Relaxed structures from a DFT study of interstitial He at the inversion domain boundary of the type IDB* on (10-10) in ZnO (P63mc)

They can include metastable forms and reference structures, such as a clean host or a free molecule. Learned potentials proposed many of the starting structures, and made any amorphous part.

A guest at one site (HeO144Zn144), relaxed in r2SCAN:
289
Lattice="9.7068 0 0 0 10.4233 0 0 0 33.7427" pbc="T T T"
O 0 3.209 0.882
O 3.238 3.209 0.881
O 6.47 3.209 0.881
Zn 0 5.187 0.882
Zn 3.237 5.187 0.882
Zn 6.47 5.187 0.882
O 0 8.42 0.88
O 3.237 8.42 0.88
O 6.47 8.42 0.88
Zn 0 10.398 0.885
Zn 3.238 10.398 0.885
Zn 6.47 10.398 0.885
O 1.619 0.603 1.814
O 4.854 0.603 1.818
O 8.089 0.603 1.814
Zn 1.619 2.581 1.811
Zn 4.854 2.58 1.815
Zn 8.089 2.581 1.811
O 1.619 5.814 1.813
O 4.854 5.815 1.815
O 8.089 5.814 1.813
Zn 1.619 7.792 1.811
Zn 4.854 7.792 1.813
Zn 8.089 7.792 1.81
O 1.619 3.21 3.679
O 4.854 3.21 3.682
O 8.089 3.21 3.679
Zn 1.618 5.188 3.682
Zn 4.854 5.189 3.685
Zn 8.089 5.188 3.682
O 1.618 8.421 3.678
O 4.854 8.421 3.68
O 8.089 8.421 3.678
Zn 1.619 10.4 3.684
Zn 4.854 10.4 3.686
Zn 8.089 10.4 3.684
O 0 0.604 4.612
O 3.236 0.604 4.614
O 6.472 0.604 4.614
Zn 0 2.578 4.604
Zn 3.236 2.578 4.606
Zn 6.472 2.578 4.606
O 0 5.815 4.612
O 3.235 5.815 4.613
O 6.472 5.815 4.613
Zn 0 7.79 4.604
Zn 3.236 7.79 4.605
Zn 6.472 7.79 4.605
O 0 3.217 6.473
O 3.236 3.217 6.475
O 6.472 3.217 6.475
Zn 0 5.197 6.49
Zn 3.236 5.197 6.491
Zn 6.472 5.197 6.491
O 0 8.428 6.473
O 3.236 8.428 6.474
O 6.472 8.428 6.474
Zn 0 10.408 6.49
Zn 3.236 10.408 6.492
Zn 6.472 10.408 6.492
O 1.618 0.589 7.4
O 4.854 0.589 7.4
O 8.09 0.589 7.4
Zn 1.618 2.618 7.385
Zn 4.854 2.618 7.385
Zn 8.09 2.618 7.385
O 1.618 5.8 7.4
O 4.854 5.8 7.4
O 8.09 5.8 7.4
Zn 1.618 7.829 7.385
Zn 4.854 7.829 7.385
Zn 8.09 7.829 7.385
Zn 1.618 0.63 9.368
Zn 4.854 0.63 9.368
Zn 8.09 0.63 9.368
O 1.618 2.659 9.353
O 4.854 2.659 9.353
O 8.09 2.659 9.353
Zn 1.618 5.842 9.368
Zn 4.854 5.842 9.368
Zn 8.09 5.842 9.368
O 1.618 7.871 9.353
O 4.854 7.871 9.353
O 8.09 7.871 9.353
O 0 0.031 10.279
O 3.236 0.031 10.278
O 6.472 0.031 10.278
Zn 0 3.262 10.263
Zn 3.236 3.263 10.261
Zn 6.472 3.263 10.261
O 0 5.243 10.279
O 3.236 5.243 10.278
O 6.472 5.243 10.278
Zn 0 8.474 10.263
Zn 3.236 8.474 10.262
Zn 6.472 8.474 10.262
Zn 0 0.669 12.149
Zn 3.235 0.669 12.147
Zn 6.472 0.669 12.147
O 0 2.643 12.14
O 3.235 2.643 12.139
O 6.472 2.643 12.139
Zn 0 5.881 12.149
Zn 3.235 5.881 12.148
Zn 6.472 5.881 12.148
O 0 7.855 12.141
O 3.235 7.855 12.14
O 6.472 7.855 12.14
O 1.618 0.037 13.073
O 4.854 0.036 13.07
O 8.089 0.037 13.073
Zn 1.618 3.27 13.069
Zn 4.854 3.27 13.066
Zn 8.089 3.27 13.069
O 1.618 5.249 13.074
O 4.854 5.249 13.072
O 8.089 5.249 13.074
Zn 1.618 8.482 13.071
Zn 4.854 8.482 13.068
Zn 8.089 8.482 13.07
Zn 1.619 0.665 14.942
Zn 4.854 0.666 14.938
Zn 8.088 0.665 14.942
O 1.619 2.643 14.938
O 4.854 2.643 14.934
O 8.089 2.643 14.938
Zn 1.618 5.877 14.942
Zn 4.854 5.877 14.94
Zn 8.089 5.877 14.942
O 1.619 7.855 14.94
O 4.854 7.855 14.937
O 8.089 7.855 14.94
O 0 0.037 15.87
O 3.238 0.037 15.871
O 6.47 0.037 15.87
Zn 0 3.271 15.868
Zn 3.238 3.271 15.868
Zn 6.47 3.271 15.868
O 0 5.249 15.873
O 3.237 5.249 15.873
O 6.47 5.249 15.872
Zn 0 8.482 15.871
Zn 3.237 8.482 15.871
Zn 6.47 8.482 15.871
Zn 0 0.664 17.738
Zn 3.242 0.664 17.738
Zn 6.466 0.665 17.738
O 0 2.643 17.735
O 3.241 2.642 17.735
O 6.466 2.642 17.734
Zn 0 5.876 17.741
Zn 3.239 5.876 17.741
Zn 6.468 5.876 17.74
O 0 7.855 17.739
O 3.239 7.854 17.738
O 6.468 7.854 17.738
O 1.622 0.036 18.663
O 4.854 0.037 18.681
O 8.086 0.036 18.663
Zn 1.622 3.272 18.66
Zn 4.854 3.27 18.676
Zn 8.085 3.272 18.659
O 1.62 5.249 18.67
O 4.854 5.248 18.679
O 8.087 5.249 18.67
Zn 1.62 8.482 18.668
Zn 4.854 8.482 18.677
Zn 8.087 8.482 18.667
Zn 1.63 0.666 20.528
Zn 8.078 0.665 20.529
O 1.626 2.643 20.525
O 4.854 2.641 20.545
O 8.081 2.643 20.525
Zn 1.625 5.875 20.539
Zn 4.854 5.874 20.55
Zn 8.081 5.875 20.539
O 1.626 7.853 20.535
O 4.854 7.854 20.545
O 8.081 7.853 20.535
Zn 4.854 0.662 20.554
O 0 0.022 21.429
Zn 0 3.287 21.43
O 3.233 0.039 21.483
O 6.474 0.039 21.483
Zn 3.235 3.27 21.471
Zn 6.473 3.269 21.472
O 3.236 5.246 21.481
O 6.471 5.246 21.481
O 0 5.262 21.463
Zn 0 8.468 21.453
Zn 3.236 8.487 21.473
Zn 6.471 8.487 21.473
Zn 0 0.635 23.28
O 0 2.647 23.279
O 3.23 2.635 23.344
O 6.477 2.635 23.344
Zn 0 5.869 23.345
O 0 7.849 23.329
O 3.237 7.847 23.343
O 6.47 7.847 23.342
Zn 3.224 0.651 23.369
Zn 6.483 0.651 23.369
Zn 3.238 5.868 23.359
Zn 6.469 5.867 23.359
Zn 1.607 3.255 24.236
Zn 8.1 3.256 24.237
O 1.601 0.044 24.269
O 8.106 0.043 24.269
O 4.854 0.057 24.271
Zn 4.854 3.226 24.254
O 1.614 5.273 24.27
O 4.853 5.257 24.27
O 8.092 5.273 24.27
Zn 1.614 8.445 24.252
Zn 8.092 8.445 24.252
Zn 4.854 8.451 24.256
He 9.703 1.62 25.248
Zn 4.853 0.015 26.241
O 1.6 3.198 26.225
O 4.853 3.184 26.224
O 8.105 3.198 26.226
Zn 1.614 5.22 26.243
Zn 4.853 5.214 26.239
Zn 8.092 5.22 26.244
O 1.614 8.391 26.224
O 4.853 8.407 26.225
O 8.092 8.391 26.225
Zn 1.607 10.41 26.258
Zn 8.1 10.409 26.259
Zn 3.223 2.591 27.125
Zn 6.482 2.59 27.126
Zn 3.238 7.797 27.136
Zn 6.468 7.797 27.136
O 0 0.594 27.216
O 3.23 0.607 27.15
O 6.477 0.606 27.15
Zn 0 2.607 27.215
O 0 5.816 27.166
O 3.236 5.817 27.152
O 6.469 5.817 27.152
Zn 0 7.795 27.15
O 3.233 3.203 29.011
O 6.474 3.203 29.011
Zn 0 5.197 29.042
Zn 3.236 5.179 29.022
Zn 6.47 5.179 29.022
O 0 8.404 29.031
O 3.236 8.42 29.014
O 6.471 8.419 29.014
Zn 3.234 10.396 29.023
Zn 6.473 10.396 29.023
O 0 3.22 29.066
Zn 0 10.379 29.065
O 4.854 0.602 29.95
Zn 4.853 2.581 29.941
O 4.853 5.812 29.95
Zn 4.853 7.792 29.945
O 1.626 0.6 29.969
O 8.081 0.6 29.969
Zn 1.629 2.577 29.966
Zn 8.077 2.577 29.967
O 1.625 5.813 29.959
O 8.081 5.813 29.959
Zn 1.626 7.791 29.956
Zn 8.081 7.791 29.956
O 1.622 3.208 31.832
O 4.854 3.206 31.813
O 8.086 3.208 31.832
Zn 1.62 5.185 31.828
Zn 4.853 5.185 31.819
Zn 8.087 5.185 31.828
O 1.62 8.418 31.825
O 4.854 8.419 31.816
O 8.087 8.418 31.825
Zn 1.622 10.395 31.836
Zn 4.854 10.397 31.819
Zn 8.086 10.395 31.836
O 0 0.602 32.76
O 3.241 0.602 32.76
O 6.466 0.602 32.76
Zn 0 2.58 32.757
Zn 3.242 2.58 32.757
Zn 6.466 2.58 32.758
O 0 5.813 32.756
O 3.239 5.814 32.757
O 6.468 5.813 32.757
Zn 0 7.791 32.755
Zn 3.239 7.791 32.755
Zn 6.468 7.791 32.755

A guest at one site (HeO144Zn144), relaxed in r2SCAN:
289
Lattice="9.7068 0 0 0 10.4233 0 0 0 33.7427" pbc="T T T"
O 3.24 3.209 0.859
O 6.472 3.21 0.871
O 9.703 3.209 0.859
Zn 3.247 5.186 0.854
Zn 6.472 5.188 0.874
Zn 9.697 5.186 0.854
O 3.243 8.423 0.865
O 6.472 8.422 0.872
O 9.701 8.423 0.864
Zn 3.242 10.401 0.868
Zn 6.472 10.401 0.875
Zn 9.702 10.401 0.868
O 1.618 0.59 1.798
O 4.854 0.605 1.809
O 8.089 0.605 1.809
Zn 1.618 2.568 1.779
Zn 4.853 2.584 1.804
Zn 8.091 2.584 1.804
O 1.619 5.834 1.758
O 4.853 5.815 1.805
O 8.091 5.815 1.805
Zn 1.618 7.815 1.792
Zn 4.855 7.794 1.806
Zn 8.089 7.794 1.806
O 1.618 3.202 3.629
Zn 1.618 5.217 3.6
O 4.854 3.211 3.673
O 8.089 3.211 3.673
Zn 4.849 5.192 3.679
Zn 8.094 5.192 3.679
O 1.618 8.419 3.669
O 4.854 8.422 3.674
O 8.09 8.422 3.674
Zn 1.618 10.401 3.674
Zn 4.853 10.401 3.679
Zn 8.09 10.401 3.679
O 0.002 0.605 4.611
O 3.234 0.605 4.611
O 6.472 0.606 4.609
Zn 0.001 2.58 4.598
Zn 3.236 2.58 4.598
Zn 6.472 2.583 4.602
O 0.005 5.811 4.61
O 3.232 5.81 4.61
O 6.472 5.813 4.611
Zn 0.001 7.784 4.602
Zn 3.236 7.783 4.602
Zn 6.472 7.789 4.601
He 1.618 4.307 5.532
O 3.266 3.207 6.492
O 6.471 3.212 6.476
O 9.677 3.207 6.492
Zn 3.29 5.221 6.525
Zn 6.472 5.19 6.486
Zn 9.653 5.221 6.525
O 0 8.425 6.474
O 3.236 8.425 6.474
O 6.472 8.431 6.469
Zn 0.001 10.408 6.49
Zn 3.235 10.408 6.49
Zn 6.471 10.41 6.485
O 1.618 0.59 7.402
O 4.855 0.569 7.411
O 8.087 0.569 7.411
Zn 1.618 2.617 7.389
Zn 4.865 2.598 7.398
Zn 8.078 2.598 7.398
O 1.618 5.792 7.403
O 4.882 5.822 7.423
O 8.061 5.822 7.423
Zn 1.618 7.82 7.385
Zn 4.859 7.853 7.398
Zn 8.085 7.853 7.398
Zn 1.618 0.632 9.371
Zn 4.854 0.623 9.38
Zn 8.089 0.623 9.38
O 1.618 2.662 9.357
O 4.858 2.651 9.366
O 8.085 2.651 9.366
Zn 1.618 5.84 9.368
Zn 4.859 5.855 9.391
Zn 8.084 5.855 9.391
O 1.618 7.871 9.356
O 4.854 7.881 9.365
O 8.089 7.881 9.365
O 0.004 0.033 10.288
O 3.232 0.033 10.288
O 6.471 0.032 10.295
Zn 3.238 3.262 10.267
Zn 6.471 3.261 10.276
Zn 9.705 3.262 10.267
O -0.001 5.244 10.285
O 3.237 5.244 10.285
O 6.471 5.243 10.298
Zn 0.006 8.476 10.272
Zn 3.23 8.476 10.272
Zn 6.471 8.478 10.281
O 0 2.646 12.147
O 3.235 2.646 12.147
O 0.001 7.856 12.149
O 3.235 7.856 12.149
Zn 0.001 0.671 12.157
Zn 3.235 0.671 12.157
Zn 6.471 0.672 12.163
O 6.471 2.646 12.155
Zn 0.001 5.881 12.157
Zn 3.234 5.881 12.156
Zn 6.471 5.88 12.168
O 6.471 7.855 12.155
O 1.618 0.038 13.084
O 4.852 0.038 13.084
O 8.091 0.038 13.084
Zn 1.618 3.271 13.078
Zn 4.851 3.271 13.081
Zn 8.091 3.271 13.081
O 1.618 5.249 13.083
O 4.851 5.25 13.086
O 8.092 5.25 13.086
Zn 1.618 8.483 13.08
Zn 4.851 8.483 13.081
Zn 8.091 8.483 13.081
O 1.618 2.644 14.948
O 4.853 2.644 14.95
O 8.09 2.644 14.95
O 1.618 7.856 14.949
Zn 1.618 0.667 14.952
Zn 4.853 0.666 14.952
Zn 8.09 0.666 14.953
Zn 1.618 5.878 14.951
Zn 4.852 5.878 14.954
Zn 8.09 5.878 14.954
O 4.853 7.856 14.95
O 8.09 7.856 14.95
O 0.001 0.038 15.883
O 3.235 0.038 15.883
O 6.471 0.038 15.883
Zn 0.001 3.272 15.881
Zn 3.235 3.272 15.881
Zn 6.471 3.271 15.88
O 0.001 5.25 15.884
O 3.235 5.249 15.884
O 6.471 5.25 15.883
Zn 0.001 8.483 15.882
Zn 3.235 8.483 15.882
Zn 6.471 8.483 15.881
O 0 2.644 17.749
O 3.236 2.643 17.749
O 6.471 2.644 17.748
O 0 7.855 17.749
O 3.236 7.855 17.749
O 6.471 7.855 17.749
Zn 0 0.666 17.751
Zn 3.236 0.666 17.751
Zn 6.471 0.666 17.751
Zn 0 5.877 17.751
Zn 3.235 5.877 17.751
Zn 6.471 5.877 17.751
O 1.618 0.038 18.683
O 4.854 0.038 18.682
O 8.089 0.038 18.682
Zn 1.618 3.272 18.68
Zn 4.854 3.272 18.679
Zn 8.089 3.272 18.68
O 1.618 5.249 18.683
O 4.854 5.249 18.682
O 8.089 5.249 18.682
Zn 1.618 8.484 18.681
Zn 4.854 8.483 18.68
Zn 8.089 8.483 18.68
O 1.618 2.643 20.548
O 4.854 2.643 20.547
O 8.089 2.643 20.548
O 1.618 7.855 20.548
O 4.854 7.855 20.548
O 8.089 7.855 20.548
Zn 1.618 0.664 20.552
Zn 4.854 0.664 20.552
Zn 8.089 0.664 20.552
Zn 1.618 5.876 20.552
Zn 4.854 5.876 20.551
Zn 8.089 5.876 20.552
O 0 0.038 21.481
O 3.236 0.038 21.481
O 6.471 0.038 21.481
Zn 0 3.275 21.473
Zn 3.236 3.275 21.473
Zn 6.471 3.275 21.473
O 0 5.249 21.481
O 3.236 5.249 21.481
O 6.471 5.249 21.481
Zn 0 8.486 21.473
Zn 3.236 8.486 21.473
Zn 6.471 8.486 21.473
O 0.001 2.636 23.342
O 3.236 2.636 23.342
O 6.471 2.636 23.342
O 0 7.848 23.343
O 3.236 7.848 23.343
O 6.471 7.848 23.343
Zn 0 0.656 23.359
Zn 3.236 0.656 23.359
Zn 6.471 0.656 23.359
Zn 0 5.868 23.359
Zn 3.236 5.868 23.359
Zn 6.471 5.868 23.358
O 1.618 0.053 24.27
O 4.854 0.053 24.269
O 8.089 0.053 24.269
Zn 1.618 3.236 24.254
Zn 4.854 3.236 24.253
Zn 8.089 3.236 24.253
O 1.618 5.264 24.269
O 4.854 5.264 24.268
O 8.089 5.264 24.268
Zn 1.618 8.447 24.255
Zn 4.854 8.447 24.254
Zn 8.089 8.447 24.254
Zn 1.618 0.011 26.238
Zn 4.854 0.011 26.237
Zn 8.09 0.011 26.237
O 1.618 3.194 26.222
O 4.854 3.194 26.221
O 8.09 3.194 26.221
Zn 1.618 5.223 26.237
Zn 4.853 5.223 26.235
Zn 8.09 5.223 26.235
O 1.618 8.406 26.222
O 4.854 8.406 26.222
O 8.09 8.406 26.222
O 0 0.611 27.149
O 3.236 0.611 27.149
O 6.472 0.61 27.148
Zn 0 2.591 27.131
Zn 3.236 2.591 27.131
Zn 6.472 2.591 27.13
O 0 5.822 27.147
O 3.236 5.822 27.147
O 6.472 5.823 27.145
Zn 0 7.803 27.132
Zn 3.236 7.803 27.133
Zn 6.472 7.803 27.131
O 0 3.21 29.009
O 3.237 3.21 29.009
O 6.472 3.21 29.007
Zn 0 5.184 29.017
Zn 3.237 5.184 29.017
Zn 6.472 5.184 29.014
O 0 8.421 29.01
O 3.236 8.421 29.01
O 6.472 8.422 29.009
Zn 0 10.396 29.019
Zn 3.236 10.396 29.019
Zn 6.472 10.396 29.017
O 1.618 0.604 29.944
O 4.855 0.604 29.944
O 8.089 0.604 29.944
Zn 1.618 2.583 29.938
Zn 4.855 2.583 29.938
Zn 8.088 2.583 29.938
O 1.618 5.817 29.94
O 4.855 5.817 29.94
O 8.088 5.817 29.94
Zn 1.618 7.795 29.94
Zn 4.855 7.795 29.94
Zn 8.089 7.795 29.94
O 1.619 3.21 31.807
O 4.858 3.21 31.807
O 8.086 3.21 31.806
Zn 1.618 5.188 31.808
Zn 4.859 5.187 31.808
Zn 8.085 5.187 31.807
O 1.619 8.422 31.81
O 4.857 8.422 31.809
O 8.087 8.422 31.809
Zn 1.618 10.399 31.813
Zn 4.856 10.399 31.812
Zn 8.087 10.399 31.812
O -0.001 0.604 32.742
O 3.237 0.604 32.742
O 6.472 0.604 32.749
Zn 3.239 2.582 32.735
Zn 6.472 2.583 32.746
Zn 9.705 2.582 32.735
O 3.239 5.817 32.733
O 6.472 5.816 32.747
O 9.704 5.817 32.733
Zn 3.238 7.795 32.74
Zn 6.472 7.795 32.746
Zn 9.706 7.795 32.74

A guest at one site (HeO144Zn144), relaxed in r2SCAN:
289
Lattice="9.7068 0 0 0 10.4233 0 0 0 33.7427" pbc="T T T"
Zn 3.236 0.005 0.8
O 3.236 8.414 0.831
O 0.001 3.212 0.873
O 3.236 3.208 0.869
O 6.471 3.212 0.873
Zn 0.001 5.19 0.875
Zn 3.236 5.19 0.871
Zn 6.471 5.19 0.875
O -0.001 8.424 0.872
O 6.472 8.424 0.872
Zn 0.004 10.404 0.876
Zn 6.467 10.404 0.876
O 1.621 0.6 1.809
O 4.85 0.6 1.81
O 8.089 0.603 1.812
Zn 1.619 2.576 1.806
Zn 4.853 2.576 1.806
Zn 8.089 2.582 1.804
O 1.62 5.817 1.809
O 4.852 5.817 1.809
O 8.089 5.819 1.808
Zn 1.616 7.796 1.804
Zn 4.855 7.795 1.804
Zn 8.089 7.798 1.808
He 3.236 9.516 2.739
Zn 1.56 0.004 3.714
Zn 4.912 0.004 3.714
O 1.617 3.208 3.676
O 4.855 3.208 3.677
O 8.089 3.213 3.671
Zn 1.618 5.19 3.679
Zn 4.854 5.19 3.68
Zn 8.089 5.191 3.675
O 1.586 8.413 3.694
O 4.885 8.413 3.695
O 8.089 8.42 3.68
Zn 8.089 10.396 3.679
O 3.236 0.599 4.609
O 6.5 0.623 4.64
O 9.679 0.623 4.639
Zn 3.236 2.572 4.603
Zn 6.477 2.6 4.611
Zn 9.702 2.6 4.611
O 3.236 5.816 4.61
O 6.474 5.8 4.618
O 9.704 5.801 4.618
Zn 3.236 7.791 4.605
Zn 6.482 7.775 4.618
Zn 9.696 7.775 4.617
O 3.236 3.216 6.474
O 6.473 3.216 6.485
O 9.706 3.216 6.485
Zn -0.001 5.196 6.5
Zn 3.236 5.196 6.489
Zn 6.472 5.196 6.5
O 3.236 8.428 6.475
O 6.476 8.426 6.486
O 9.703 8.426 6.485
Zn 3.236 10.411 6.486
Zn 6.477 10.405 6.512
Zn 9.702 10.405 6.512
O 1.62 0.586 7.406
O 4.852 0.586 7.406
O 8.09 0.588 7.422
Zn 1.621 2.615 7.389
Zn 4.851 2.615 7.389
Zn 8.089 2.616 7.398
O 1.62 5.8 7.404
O 4.852 5.8 7.404
O 8.089 5.798 7.411
Zn 1.619 7.829 7.389
Zn 4.852 7.829 7.389
Zn 8.089 7.826 7.402
Zn 1.619 0.628 9.374
Zn 4.852 0.628 9.374
Zn 8.089 0.631 9.388
O 1.619 2.657 9.358
O 4.853 2.657 9.358
O 8.089 2.659 9.366
Zn 1.619 5.84 9.372
Zn 4.853 5.841 9.372
Zn 8.089 5.837 9.38
O 1.618 7.869 9.358
O 4.853 7.869 9.358
O 8.089 7.866 9.368
O 0.003 0.028 10.289
O 3.236 0.028 10.287
O 6.468 0.028 10.289
Zn 0.003 3.26 10.272
Zn 3.236 3.26 10.269
Zn 6.468 3.26 10.272
O 0.003 5.241 10.287
O 3.236 5.24 10.285
O 6.469 5.241 10.287
Zn 0.002 8.471 10.272
Zn 3.236 8.471 10.269
Zn 6.469 8.471 10.272
O 0.001 2.641 12.149
O 3.236 2.641 12.147
O 6.47 2.641 12.149
O 0.001 7.852 12.15
O 3.236 7.852 12.147
O 6.47 7.852 12.15
Zn 0.001 0.666 12.159
Zn 3.236 0.666 12.156
Zn 6.47 0.666 12.159
Zn 0.001 5.878 12.157
Zn 3.236 5.878 12.155
Zn 6.47 5.878 12.157
O 1.619 0.034 13.083
O 4.852 0.034 13.083
O 8.089 0.034 13.082
Zn 1.619 3.267 13.079
Zn 4.853 3.267 13.079
Zn 8.089 3.267 13.078
O 1.619 5.246 13.082
O 4.853 5.246 13.082
O 8.089 5.246 13.081
Zn 1.619 8.479 13.079
Zn 4.852 8.479 13.079
Zn 8.089 8.479 13.078
O 1.618 2.64 14.948
O 4.853 2.64 14.948
O 8.089 2.64 14.947
Zn 8.089 5.874 14.949
O 1.618 7.852 14.948
O 4.853 7.852 14.948
O 8.089 7.852 14.947
Zn 1.618 0.663 14.951
Zn 4.853 0.663 14.951
Zn 8.089 0.663 14.95
Zn 1.618 5.874 14.95
Zn 4.853 5.874 14.95
O 0 0.034 15.881
O 3.236 0.034 15.882
O 6.471 0.034 15.881
Zn 0 3.268 15.879
Zn 3.236 3.268 15.88
Zn 6.471 3.268 15.879
O 0 5.246 15.881
O 3.236 5.246 15.881
O 6.471 5.246 15.881
Zn 0 8.479 15.879
Zn 3.236 8.479 15.88
Zn 6.471 8.479 15.879
Zn 0 0.662 17.749
Zn 3.236 0.662 17.749
Zn 6.471 0.662 17.749
O 0 2.64 17.747
O 3.236 2.64 17.748
O 6.471 2.64 17.747
Zn 0 5.874 17.749
Zn 3.236 5.874 17.749
Zn 6.471 5.874 17.749
O 0 7.852 17.747
O 3.236 7.852 17.747
O 6.471 7.852 17.747
O 1.618 0.035 18.681
O 4.853 0.035 18.681
O 8.089 0.035 18.68
Zn 1.618 3.269 18.678
Zn 4.853 3.269 18.678
Zn 8.089 3.269 18.678
O 1.618 5.247 18.681
O 4.853 5.247 18.681
O 8.089 5.247 18.681
Zn 1.618 8.481 18.678
Zn 4.853 8.481 18.678
Zn 8.089 8.481 18.678
Zn 1.618 0.663 20.55
Zn 4.853 0.663 20.55
Zn 8.089 0.663 20.549
O 1.618 2.641 20.547
O 4.853 2.641 20.547
O 8.089 2.641 20.547
Zn 1.618 5.874 20.55
Zn 4.853 5.874 20.55
Zn 8.089 5.874 20.55
O 1.618 7.853 20.546
O 4.853 7.853 20.546
O 8.089 7.853 20.546
O 0 0.036 21.479
O 3.236 0.036 21.48
O 6.471 0.036 21.479
Zn 0 3.273 21.471
Zn 3.236 3.273 21.472
Zn 6.471 3.273 21.471
O 0 5.248 21.48
O 3.236 5.248 21.48
O 6.471 5.248 21.48
Zn 0 8.485 21.471
Zn 3.236 8.485 21.472
Zn 6.471 8.485 21.471
O 0 2.637 23.342
O 3.236 2.637 23.342
O 6.471 2.637 23.342
O 0 7.848 23.341
O 3.236 7.848 23.342
O 6.471 7.848 23.341
Zn 0.001 0.656 23.356
Zn 3.236 0.656 23.357
Zn 6.471 0.656 23.356
Zn 0 5.867 23.357
Zn 3.236 5.867 23.358
Zn 6.471 5.867 23.357
O 1.618 0.053 24.266
O 4.854 0.053 24.267
O 8.089 0.053 24.264
Zn 1.618 3.236 24.254
Zn 4.853 3.236 24.254
Zn 8.089 3.236 24.252
O 1.618 5.265 24.268
O 4.853 5.265 24.268
O 8.089 5.265 24.267
Zn 1.618 8.448 24.252
Zn 4.853 8.448 24.252
Zn 8.089 8.447 24.25
Zn 1.618 0.013 26.234
Zn 4.854 0.013 26.235
Zn 8.089 0.013 26.231
O 1.618 3.196 26.222
O 4.854 3.196 26.222
O 8.089 3.196 26.22
Zn 1.618 5.224 26.236
Zn 4.854 5.225 26.236
Zn 8.089 5.224 26.235
O 1.617 8.407 26.22
O 4.854 8.407 26.22
O 8.089 8.407 26.218
O 3.236 0.613 27.144
O 6.473 0.613 27.144
O 9.706 0.613 27.144
Zn -0.001 2.593 27.131
Zn 3.236 2.593 27.132
Zn 6.472 2.593 27.131
O -0.001 5.824 27.147
O 3.236 5.824 27.147
O 6.472 5.824 27.147
Zn 3.236 7.804 27.129
Zn 6.472 7.804 27.129
Zn 9.706 7.804 27.129
O 3.236 3.212 29.01
O 6.474 3.212 29.009
O 9.705 3.212 29.009
Zn 3.236 5.186 29.018
Zn 6.474 5.186 29.017
Zn 9.705 5.186 29.017
O 3.236 8.423 29.007
O 6.474 8.423 29.006
O 9.704 8.423 29.006
Zn 3.236 10.398 29.014
Zn 6.476 10.398 29.013
Zn 9.703 10.398 29.013
O 1.615 0.608 29.933
O 4.856 0.608 29.933
O 8.089 0.607 29.946
Zn 1.616 2.586 29.937
Zn 4.855 2.586 29.937
Zn 8.089 2.586 29.943
O 1.617 5.818 29.941
O 4.855 5.818 29.941
O 8.089 5.818 29.947
Zn 1.616 7.797 29.933
Zn 4.856 7.797 29.933
Zn 8.089 7.797 29.943
O 1.612 3.213 31.806
O 4.86 3.213 31.806
O 8.089 3.212 31.813
Zn 1.612 5.191 31.81
Zn 4.859 5.191 31.81
Zn 8.089 5.19 31.817
O 1.614 8.423 31.801
O 4.857 8.423 31.801
O 8.089 8.424 31.812
Zn 1.607 10.399 31.797
Zn 4.863 10.399 31.798
Zn 8.089 10.401 31.815
O 0.001 0.605 32.747
O 3.235 0.624 32.702
O 6.47 0.605 32.747
Zn 0 2.585 32.747
Zn 3.236 2.605 32.735
Zn 6.472 2.585 32.747
O 0 5.819 32.749
O 3.236 5.804 32.74
O 6.472 5.819 32.749
Zn 0.001 7.798 32.746
Zn 3.235 7.783 32.724
Zn 6.47 7.798 32.746
